Relaxed structures: P-3m1 PtS2(0001) on R-3 MgPdF6(0001)

7 cells of PtS2(0001) on 4 of MgPdF6(0001), with [41-50] along [1-210]; the film is strained by +3.3% and +3.3% in the plane and −5.3% along its normal. The learned potential PET-MAD placed the film on the substrate, for up to three pairs of terminations. DFT then relaxed up to 6 Å on each side of the interface, with the rest of the substrate held and the rest of the film rigid, and the same atoms of each slab alone.

The interface (96 F, 16 Mg, 16 Pd, 35 Pt and 70 S atoms), relaxed in r2SCAN+rVV10:
233
Lattice="-9.718 0 0 4.859 -8.416 0 0 0 53.76" pbc="T T F"
F -1.444 -5.635 6.829
F -4.259 -4.332 6.8
F -3.874 -1.427 6.829
F -6.688 -0.124 6.8
F -4.111 -6.977 6.864
F 0.881 -6.87 6.856
F 3.22 -5.705 6.874
F 0.851 -4.22 6.911
F -6.54 -2.769 6.864
F -1.549 -2.662 6.856
F 0.79 -1.497 6.874
F -1.579 -0.012 6.911
Mg -2.387 -6.982 7.787
Mg -4.817 -2.774 7.787
Pd -4.995 -5.688 7.931
Pd 0.128 -5.561 7.934
Pd -7.424 -1.48 7.931
Pd -2.302 -1.353 7.934
F -3.264 -8.402 9.008
F -0.806 -7.052 8.993
F -3.267 -5.647 9.002
F -5.694 -4.194 9.008
F -3.236 -2.844 8.993
F -5.697 -1.438 9.002
F -5.659 -7.003 9.149
F 1.633 -5.569 9.123
F -0.815 -4.3 9.118
F -8.089 -2.795 9.149
F -0.796 -1.361 9.123
F -3.245 -0.092 9.118
Mg 0.036 -8.408 10.255
Mg -2.394 -4.2 10.255
Mg 2.404 -4.216 10.294
Mg -0.026 -0.008 10.294
F -1.609 -8.336 11.392
F 3.25 -8.336 11.392
F -3.986 -7.062 11.392
F 0.873 -7.062 11.392
F -1.694 -5.641 11.392
F 3.165 -5.641 11.392
F -4.039 -4.128 11.392
F 0.82 -4.128 11.392
F -6.415 -2.854 11.392
F -1.556 -2.854 11.392
F -4.123 -1.433 11.392
F 0.736 -1.433 11.392
Pd -2.429 -7.013 12.507
Pd 2.429 -7.013 12.507
Pd -4.859 -2.805 12.507
Pd 0 -2.805 12.507
F -3.165 -8.385 13.623
F 1.694 -8.385 13.623
F -0.874 -6.965 13.623
F 3.986 -6.965 13.623
F -3.25 -5.69 13.623
F 1.609 -5.69 13.623
F -5.595 -4.177 13.623
F -0.736 -4.177 13.623
F -3.303 -2.756 13.623
F 1.556 -2.756 13.623
F -5.679 -1.482 13.623
F -0.82 -1.482 13.623
Mg -4.859 -5.611 14.761
Mg 0 -5.611 14.761
Mg -7.288 -1.403 14.761
Mg -2.429 -1.403 14.761
F -4.123 -7.044 15.899
F 0.736 -7.044 15.899
F -6.468 -5.531 15.899
F -1.609 -5.531 15.899
F -3.986 -4.257 15.899
F 0.874 -4.257 15.899
F -6.553 -2.836 15.899
F -1.694 -2.836 15.899
F -8.898 -1.323 15.899
F -4.039 -1.323 15.899
F -6.415 -0.049 15.899
F -1.556 -0.049 15.899
Pd -2.429 -4.208 17.014
Pd 2.429 -4.208 17.014
Pd -4.859 0 17.014
Pd 0 0 17.014
F -3.301 -8.386 18.132
F 1.556 -8.38 18.138
F 4.069 -7.068 18.106
F 1.687 -5.591 18.114
F -5.726 -4.17 18.123
F -0.881 -4.162 18.143
F 1.629 -2.857 18.098
F -0.752 -1.372 18.125
F -0.834 -7.112 18.174
F -3.167 -5.566 18.151
F -3.254 -2.897 18.169
F -5.594 -1.352 18.154
Mg 2.476 -7.017 19.234
Mg 0.041 -2.789 19.238
Mg -2.486 -7.026 19.29
Mg -4.902 -2.812 19.281
F 0.826 -4.222 20.311
F 3.278 -8.408 20.375
F 0.845 -7.072 20.43
F -4.049 -6.939 20.443
F 3.248 -5.65 20.385
F -6.497 -2.693 20.385
F 0.793 -1.44 20.435
F -1.607 -5.597 20.498
F -4.06 -4.178 20.514
F -1.559 -2.853 20.488
F -3.996 -1.39 20.5
F -1.654 -8.384 20.561
Pd 0.144 -5.543 21.524
Pd -4.981 -5.642 21.588
Pd -7.412 -1.461 21.609
Pd -2.273 -1.315 21.584
Mg -2.442 -4.222 21.689
Mg -4.869 -0.034 21.678
F 1.672 -8.397 22.649
F 1.672 -5.519 22.554
F -5.759 -4.313 22.639
F 1.569 -2.836 22.598
F -5.697 -6.944 22.69
F -0.568 -6.907 22.695
F -3.405 -5.548 22.705
F -0.753 -4.263 22.665
F -3.028 -2.693 22.719
F -5.815 -1.38 22.696
F -0.795 -1.282 22.695
F -8.149 -0.205 22.784
S 4.372 -8.08 25.34
S -1.885 -6.878 25.355
S 1.602 -5.671 25.363
S -4.651 -4.462 25.365
S -1.188 -3.266 25.358
S -7.421 -2.062 25.361
S -3.97 -0.867 25.372
Pt 2.289 -7.676 26.53
Pt -3.963 -6.475 26.528
Pt -0.49 -5.273 26.528
Pt -6.736 -4.067 26.538
Pt -3.268 -2.869 26.543
Pt 0.206 -1.663 26.523
Pt -6.046 -0.464 26.542
S 0.207 -7.268 27.681
S -6.041 -6.08 27.674
S -2.572 -4.875 27.679
S 0.898 -3.669 27.676
S -5.351 -2.466 27.69
S -1.87 -1.261 27.677
S -8.133 -0.065 27.673
S 4.376 -8.081 30.077
S -1.871 -6.879 30.077
S 1.599 -5.676 30.077
S -4.648 -4.474 30.077
S -1.177 -3.272 30.077
S -7.424 -2.07 30.077
S -3.954 -0.867 30.077
Pt 2.29 -7.68 31.238
Pt -3.957 -6.478 31.238
Pt -0.486 -5.275 31.238
Pt -6.734 -4.073 31.238
Pt -3.263 -2.871 31.238
Pt 0.208 -1.668 31.238
Pt -6.039 -0.466 31.238
S 0.208 -7.279 32.397
S -6.04 -6.077 32.397
S -2.569 -4.874 32.397
S 0.902 -3.672 32.397
S -5.345 -2.47 32.397
S -1.875 -1.267 32.397
S -8.122 -0.065 32.397
S 4.376 -8.081 34.902
S -1.871 -6.879 34.902
S 1.599 -5.676 34.902
S -4.648 -4.474 34.902
S -1.177 -3.272 34.902
S -7.424 -2.07 34.902
S -3.954 -0.867 34.902
Pt 2.29 -7.68 36.063
Pt -3.957 -6.478 36.063
Pt -0.486 -5.275 36.063
Pt -6.734 -4.073 36.063
Pt -3.263 -2.871 36.063
Pt 0.208 -1.668 36.063
Pt -6.039 -0.466 36.063
S 0.208 -7.279 37.221
S -6.04 -6.077 37.221
S -2.569 -4.874 37.221
S 0.902 -3.672 37.221
S -5.345 -2.47 37.221
S -1.875 -1.267 37.221
S -8.122 -0.065 37.221
S 4.376 -8.081 39.726
S -1.871 -6.879 39.726
S 1.599 -5.676 39.726
S -4.648 -4.474 39.726
S -1.177 -3.272 39.726
S -7.424 -2.07 39.726
S -3.954 -0.867 39.726
Pt 2.29 -7.68 40.887
Pt -3.957 -6.478 40.887
Pt -0.486 -5.275 40.887
Pt -6.734 -4.073 40.887
Pt -3.263 -2.871 40.887
Pt 0.208 -1.668 40.887
Pt -6.039 -0.466 40.887
S 0.208 -7.279 42.045
S -6.04 -6.077 42.045
S -2.569 -4.874 42.045
S 0.902 -3.672 42.045
S -5.345 -2.47 42.045
S -1.875 -1.267 42.045
S -8.122 -0.065 42.045
S 4.382 -8.084 44.589
S -1.866 -6.881 44.589
S 1.605 -5.679 44.589
S -4.642 -4.477 44.589
S -1.171 -3.274 44.589
S -7.419 -2.072 44.589
S -3.948 -0.87 44.589
Pt 2.3 -7.684 45.74
Pt -3.948 -6.481 45.74
Pt -0.477 -5.279 45.74
Pt -6.724 -4.077 45.74
Pt -3.253 -2.874 45.74
Pt 0.217 -1.672 45.74
Pt -6.03 -0.47 45.74
S 0.216 -7.283 46.913
S -6.031 -6.08 46.913
S -2.56 -4.878 46.913
S 0.91 -3.676 46.913
S -5.337 -2.473 46.913
S -1.866 -1.271 46.913
S -8.114 -0.069 46.913

The strained slab of P-3m1 PtS2(0001) alone (35 Pt and 70 S atoms), relaxed in r2SCAN+rVV10:
105
Lattice="-9.718 0 0 4.859 -8.416 0 0 0 35.84" pbc="T T F"
S 4.376 -8.077 7.068
S -1.871 -6.875 7.068
S 1.599 -5.673 7.068
S -4.648 -4.471 7.068
S -1.177 -3.268 7.068
S -7.424 -2.066 7.068
S -3.954 -0.864 7.068
Pt 2.294 -7.677 8.24
Pt -3.954 -6.475 8.24
Pt -0.483 -5.273 8.24
Pt -6.73 -4.07 8.24
Pt -3.259 -2.868 8.24
Pt 0.211 -1.666 8.24
Pt -6.036 -0.464 8.24
S 0.211 -7.276 9.394
S -6.036 -6.074 9.394
S -2.565 -4.872 9.394
S 0.905 -3.669 9.394
S -5.342 -2.467 9.394
S -1.871 -1.265 9.394
S -8.118 -0.063 9.394
S 4.371 -8.072 11.937
S -1.876 -6.869 11.937
S 1.595 -5.667 11.937
S -4.653 -4.465 11.937
S -1.182 -3.263 11.937
S -7.429 -2.06 11.937
S -3.959 -0.858 11.937
Pt 2.285 -7.671 13.098
Pt -3.962 -6.468 13.098
Pt -0.491 -5.266 13.098
Pt -6.739 -4.064 13.098
Pt -3.268 -2.861 13.098
Pt 0.203 -1.659 13.098
Pt -6.044 -0.457 13.098
S 0.203 -7.27 14.256
S -6.045 -6.067 14.256
S -2.574 -4.865 14.256
S 0.897 -3.663 14.256
S -5.35 -2.461 14.256
S -1.88 -1.258 14.256
S -8.127 -0.056 14.256
S 4.371 -8.072 16.761
S -1.876 -6.869 16.761
S 1.595 -5.667 16.761
S -4.653 -4.465 16.761
S -1.182 -3.263 16.761
S -7.429 -2.06 16.761
S -3.959 -0.858 16.761
Pt 2.285 -7.671 17.922
Pt -3.962 -6.468 17.922
Pt -0.491 -5.266 17.922
Pt -6.739 -4.064 17.922
Pt -3.268 -2.861 17.922
Pt 0.203 -1.659 17.922
Pt -6.044 -0.457 17.922
S 0.203 -7.27 19.08
S -6.045 -6.067 19.08
S -2.574 -4.865 19.08
S 0.897 -3.663 19.08
S -5.35 -2.461 19.08
S -1.88 -1.258 19.08
S -8.127 -0.056 19.08
S 4.371 -8.072 21.585
S -1.876 -6.869 21.585
S 1.595 -5.667 21.585
S -4.653 -4.465 21.585
S -1.182 -3.263 21.585
S -7.429 -2.06 21.585
S -3.959 -0.858 21.585
Pt 2.285 -7.671 22.746
Pt -3.962 -6.468 22.746
Pt -0.491 -5.266 22.746
Pt -6.739 -4.064 22.746
Pt -3.268 -2.861 22.746
Pt 0.203 -1.659 22.746
Pt -6.044 -0.457 22.746
S 0.203 -7.27 23.904
S -6.045 -6.067 23.904
S -2.574 -4.865 23.904
S 0.897 -3.663 23.904
S -5.35 -2.461 23.904
S -1.88 -1.258 23.904
S -8.127 -0.056 23.904
S 4.377 -8.074 26.448
S -1.871 -6.872 26.448
S 1.6 -5.67 26.448
S -4.647 -4.468 26.448
S -1.176 -3.265 26.448
S -7.424 -2.063 26.448
S -3.953 -0.861 26.448
Pt 2.295 -7.675 27.599
Pt -3.953 -6.472 27.599
Pt -0.482 -5.27 27.599
Pt -6.729 -4.068 27.599
Pt -3.258 -2.865 27.599
Pt 0.212 -1.663 27.599
Pt -6.035 -0.461 27.599
S 0.211 -7.273 28.772
S -6.036 -6.071 28.772
S -2.565 -4.869 28.772
S 0.905 -3.667 28.772
S -5.342 -2.464 28.772
S -1.871 -1.262 28.772
S -8.118 -0.06 28.772
